Relaxed structures from a DFT study of an ordered monolayer of the carboxylic acid C7H6O2 (R-COOH → RCOO* + H*, R = phenyl, H* on a surface anion) on bare monoclinic ZrO2(-111)

They can include metastable forms, forms that only their symmetry keeps from distorting, and reference structures, such as a clean host or a free molecule. Many lattices were held, and may come from another functional. Learned potentials proposed many of the starting structures, and made any amorphous part.

A slab (14 C, 12 H, 28 O and 12 Zr atoms), relaxed in rev-vdW-DF2 with the first 12 atoms held:
66
Lattice="6.3199 3.705 0 -5.6504 3.705 0 0 0 36" pbc="T T F"
O -3.968 3.232 1
O 5.032 4.147 1.446
O -1.214 4.237 1.537
Zr -2.443 2.347 1.899
O 2.582 4.364 1.926
O 1.8 2.027 2.142
Zr 3.832 2.599 2.155
Zr 0.589 0.353 2.428
Zr 0.657 3.833 2.431
O 0.226 5.848 2.948
O -0.562 2.257 3.149
O -3.377 3.098 3.498
O 3.768 2.962 4.142
O 1.044 3.914 4.525
O 0.243 0.305 4.75
Zr -0.113 5.782 5.085
O -1.399 4.166 5.239
Zr -0.271 2.31 5.316
Zr -3.359 3.56 5.506
O -2.223 1.727 5.589
Zr 2.817 3.85 5.782
O 1.799 1.874 6.058
O 1.665 5.685 6.314
O 4.527 2.937 6.675
O -0.25 2.72 7.383
O -3.013 3.67 7.717
O 2.447 3.726 7.908
Zr 1.466 1.762 8.183
O 0.206 0.162 8.408
Zr 1.997 5.734 8.502
Zr 4.549 3.35 8.725
O 0.011 5.137 8.71
Zr -1.269 3.545 9.022
O -2.301 1.624 9.163
O -2.448 5.449 9.486
O 0.501 2.605 9.871
H -2.724 5.411 10.552
O 1.719 6.038 10.626
H 0.518 2.322 10.803
O 5.274 3.173 10.849
O -1.561 3.516 11.236
C 0.66 6.299 11.312
O -3.046 5.108 11.831
C -2.308 4.099 12.1
H 2.347 4.532 12.439
C 0.671 5.862 12.733
H -0.728 2.157 13.13
C 1.62 4.917 13.158
H 4.628 3.371 13.281
C -2.289 3.594 13.501
C -0.277 6.36 13.637
C -1.391 2.59 13.882
H 1.8 1.23 14.135
C -3.155 4.154 14.453
C 1.614 4.477 14.478
H 2.344 3.73 14.805
C -0.258 5.935 14.965
C -1.344 2.166 15.21
C 0.683 4.992 15.385
H -0.636 1.387 15.504
H -0.994 6.326 15.673
C -3.114 3.72 15.774
C -2.202 2.73 16.156
H 0.682 4.648 16.422
H -3.796 4.15 16.512
H -2.167 2.393 17.195

A slab (14 C, 12 H, 28 O and 12 Zr atoms), relaxed in rev-vdW-DF2 with the first 12 atoms held:
66
Lattice="6.3199 3.705 0 -5.6504 3.705 0 0 0 36" pbc="T T F"
O -3.968 3.232 1
O 5.032 4.147 1.446
O -1.214 4.237 1.537
Zr -2.443 2.347 1.899
O 2.582 4.364 1.926
O 1.8 2.027 2.142
Zr 3.832 2.599 2.155
Zr 0.589 0.353 2.428
Zr 0.657 3.833 2.431
O 0.226 5.848 2.948
O -0.562 2.257 3.149
O -3.377 3.098 3.498
O 3.772 2.991 4.139
O 1.052 3.916 4.521
O 0.249 0.317 4.754
Zr -0.11 5.775 5.07
O -1.413 4.167 5.187
Zr -0.269 2.318 5.308
Zr -3.372 3.565 5.523
O -2.207 1.724 5.633
Zr 2.797 3.875 5.788
O 1.811 1.886 6.104
O 1.633 5.693 6.337
O 4.501 2.869 6.663
O -0.171 2.917 7.329
O -3.002 3.589 7.679
O 2.532 3.88 7.924
Zr 1.472 1.785 8.233
O 0.185 0.215 8.33
Zr 2.055 5.816 8.637
Zr 4.544 3.315 8.65
Zr -1.216 3.742 8.903
O 0.123 5.304 8.997
O -2.066 1.732 9.187
O -2.372 5.486 9.213
O 0.419 2.641 9.871
H -1.851 1.567 10.138
H 0.959 3.281 10.404
O -3.957 3.425 10.42
O 2.196 4.445 10.647
O 4.274 3.62 11.001
O -1.82 3.589 11.097
C -3.066 3.488 11.346
C 3.073 3.864 11.384
H 0.163 0.435 12.382
H 0.72 4.428 12.59
C -3.499 3.39 12.762
C 2.655 3.48 12.759
C -4.796 3.76 13.14
C 1.398 3.874 13.245
H -1.159 6.145 13.174
H -1.598 2.587 13.39
C 3.531 2.762 13.583
C -2.603 2.874 13.712
C -5.179 3.639 14.476
C 1.04 3.578 14.557
H 5.79 3.951 14.782
C 3.17 2.476 14.898
H 0.065 3.894 14.939
C -3.011 2.709 15.032
C 1.928 2.888 15.387
C -4.297 3.1 15.416
H -1.798 5.621 15.542
H -2.328 2.271 15.766
H 1.646 2.659 16.418
H 1.705 6.686 16.456

A slab (14 C, 12 H, 28 O and 12 Zr atoms), relaxed in rev-vdW-DF2 with the first 12 atoms held:
66
Lattice="6.3199 3.705 0 -5.6504 3.705 0 0 0 36" pbc="T T F"
O -3.968 3.232 1
O 5.032 4.147 1.446
O -1.214 4.237 1.537
Zr -2.443 2.347 1.899
O 2.582 4.364 1.926
O 1.8 2.027 2.142
Zr 3.832 2.599 2.155
Zr 0.589 0.353 2.428
Zr 0.657 3.833 2.431
O 0.226 5.848 2.948
O -0.562 2.257 3.149
O -3.377 3.098 3.498
O 3.759 2.967 4.136
O 1.047 3.897 4.525
O 0.257 0.322 4.753
Zr -0.11 5.777 5.069
O -1.4 4.166 5.236
Zr -0.269 2.312 5.325
Zr -3.363 3.556 5.519
O -2.217 1.722 5.575
Zr 2.809 3.866 5.783
O 1.809 1.877 6.14
O 1.644 5.684 6.303
O 4.519 2.929 6.632
O -0.252 2.784 7.395
O -2.998 3.5 7.697
O 2.549 3.875 7.944
Zr 1.435 1.751 8.246
O 0.167 0.187 8.368
Zr 2.016 5.794 8.571
Zr 4.529 3.263 8.66
O 0.082 5.206 8.685
Zr -1.242 3.692 8.987
O -2.393 5.444 9.138
O -2.11 1.625 9.46
O 0.504 2.682 9.918
H -2.081 1.456 10.428
O -3.871 3.454 10.356
H 0.963 3.306 10.52
O 4.751 2.953 10.936
O 1.892 5.099 10.91
O -1.119 4.396 11.112
C 2.103 6.313 11.264
C -1.073 5.573 11.603
H 1.211 1.441 12.039
C -4.345 3.085 12.658
C 1.2 0.76 12.893
H 4.228 4.102 13.107
C -1.22 5.665 13.089
H -1.032 3.537 13.354
H 1.99 4.816 13.526
C 4.242 3.196 13.716
C 1.938 5.888 13.729
C -1.17 4.494 13.861
C 1.058 1.231 14.196
H 0.974 2.305 14.381
C 1.828 6.367 15.033
C 4.091 3.26 15.101
C -1.298 4.563 15.245
C -4.601 4.036 15.265
H 3.944 4.229 15.585
H -1.257 3.647 15.842
H 1.798 5.666 15.87
C -1.5 5.799 15.868
H 0.952 0.703 16.288
H -1.609 5.854 16.954

A slab (7 C, 6 H, 26 O and 12 Zr atoms), relaxed in rev-vdW-DF2 with the first 12 atoms held:
51
Lattice="6.3199 3.705 0 -5.6504 3.705 0 0 0 36" pbc="T T F"
O -3.968 3.232 1
O 5.032 4.147 1.446
O -1.214 4.237 1.537
Zr -2.443 2.347 1.899
O 2.582 4.364 1.926
O 1.8 2.027 2.142
Zr 3.832 2.599 2.155
Zr 0.589 0.353 2.428
Zr 0.657 3.833 2.431
O 0.226 5.848 2.948
O -0.562 2.257 3.149
O -3.377 3.098 3.498
O 3.772 2.983 4.149
O 1.051 3.914 4.523
O 0.247 0.309 4.75
Zr -0.119 5.779 5.091
O -1.41 4.172 5.197
Zr -0.265 2.309 5.294
Zr -3.369 3.57 5.503
O -2.213 1.731 5.621
Zr 2.816 3.854 5.801
O 1.801 1.885 6.091
O 1.658 5.679 6.321
O 4.517 2.912 6.7
O -0.196 2.864 7.321
O -3.025 3.652 7.664
O 2.463 3.772 7.961
Zr 1.517 1.785 8.243
O 0.205 0.214 8.37
Zr 2.034 5.79 8.523
Zr 4.529 3.346 8.757
O 0.095 5.178 8.823
Zr -1.25 3.593 8.856
O -2.279 1.699 9.213
O -2.374 5.408 9.372
O 0.331 2.549 9.924
H 0.013 1.806 10.482
O 1.79 6.231 10.689
O 5.339 3.34 10.871
C 0.597 6.196 11.176
H -1.872 5.401 11.874
C 0.25 5.05 12.058
H 2.298 4.429 12.327
C -1.104 4.731 12.266
C 1.252 4.189 12.529
C -1.448 3.541 12.907
H -2.5 3.269 13.022
C 0.902 3.022 13.206
C -0.444 2.688 13.379
H 1.683 2.352 13.575
H -0.715 1.752 13.875

A slab (7 C, 6 H, 26 O and 12 Zr atoms), relaxed in rev-vdW-DF2 with the first 12 atoms held:
51
Lattice="6.3199 3.705 0 -5.6504 3.705 0 0 0 36" pbc="T T F"
O -3.968 3.232 1
O 5.032 4.147 1.446
O -1.214 4.237 1.537
Zr -2.443 2.347 1.899
O 2.582 4.364 1.926
O 1.8 2.027 2.142
Zr 3.832 2.599 2.155
Zr 0.589 0.353 2.428
Zr 0.657 3.833 2.431
O 0.226 5.848 2.948
O -0.562 2.257 3.149
O -3.377 3.098 3.498
O 3.77 2.981 4.148
O 1.05 3.915 4.526
O 0.245 0.31 4.748
Zr -0.12 5.78 5.092
O -1.409 4.168 5.199
Zr -0.267 2.309 5.297
Zr -3.369 3.572 5.501
O -2.213 1.73 5.621
Zr 2.819 3.853 5.804
O 1.795 1.888 6.088
O 1.659 5.684 6.319
O 4.508 2.894 6.7
O -0.209 2.85 7.339
O -3.02 3.668 7.656
O 2.463 3.771 7.961
Zr 1.526 1.785 8.235
O 0.185 0.235 8.329
Zr 2.02 5.804 8.513
Zr 4.536 3.34 8.768
O 0.103 5.184 8.848
Zr -1.256 3.594 8.866
O -2.287 1.706 9.2
O -2.376 5.404 9.395
O 0.385 2.596 9.933
O 1.904 6.57 10.584
H 0.893 2.996 10.662
O 5.369 3.419 10.83
C 0.935 7.16 11.198
H -2.924 3.871 12.242
C 0.616 0.576 12.389
H -1.421 1.189 12.72
C -3.695 4.429 12.778
C -0.386 1.3 13.053
C 2.291 1.597 13.812
C -0.049 2.164 14.093
H -2.312 5.433 14.096
C 1.29 2.317 14.47
H -0.83 2.73 14.605
H 1.555 3.008 15.274
